Relaxed crystal structures

Li4Ge5O12 (P-1), relaxed in r2SCAN:
{"group": "P-1", "cell": {"a": 5.116, "b": 9.142, "c": 9.587, "alpha": 73.07, "beta": 78.02, "gamma": 78.98}, "sites": [["Li", "2i", 0.1356, 0.4078, 0.4064], ["Li", "2i", 0.2729, 0.9061, 0.0231], ["Li", "2i", 0.3138, 0.7673, 0.5568], ["Li", "2i", 0.3471, 0.5767, 0.113], ["Ge", "2i", 0.118, 0.5943, 0.8513], ["Ge", "2i", 0.1891, 0.254, 0.9353], ["Ge", "2i", 0.188, 0.0996, 0.6814], ["Ge", "2i", 0.2645, 0.097, 0.2691], ["Ge", "2i", 0.4096, 0.4203, 0.6453], ["O", "2i", 0.0498, 0.2602, 0.3022], ["O", "2i", 0.0523, 0.4309, 0.7757], ["O", "2i", 0.0992, 0.9344, 0.3732], ["O", "2i", 0.1025, 0.1005, 0.8665], ["O", "2i", 0.1491, 0.7326, 0.9507], ["O", "2i", 0.2327, 0.4224, 0.0136], ["O", "2i", 0.2663, 0.5676, 0.4841], ["O", "2i", 0.3182, 0.2636, 0.5684], ["O", "2i", 0.3468, 0.0995, 0.0829], ["O", "2i", 0.4325, 0.9361, 0.6594], ["O", "2i", 0.4449, 0.5797, 0.7302], ["O", "2i", 0.4866, 0.7293, 0.1886]]}
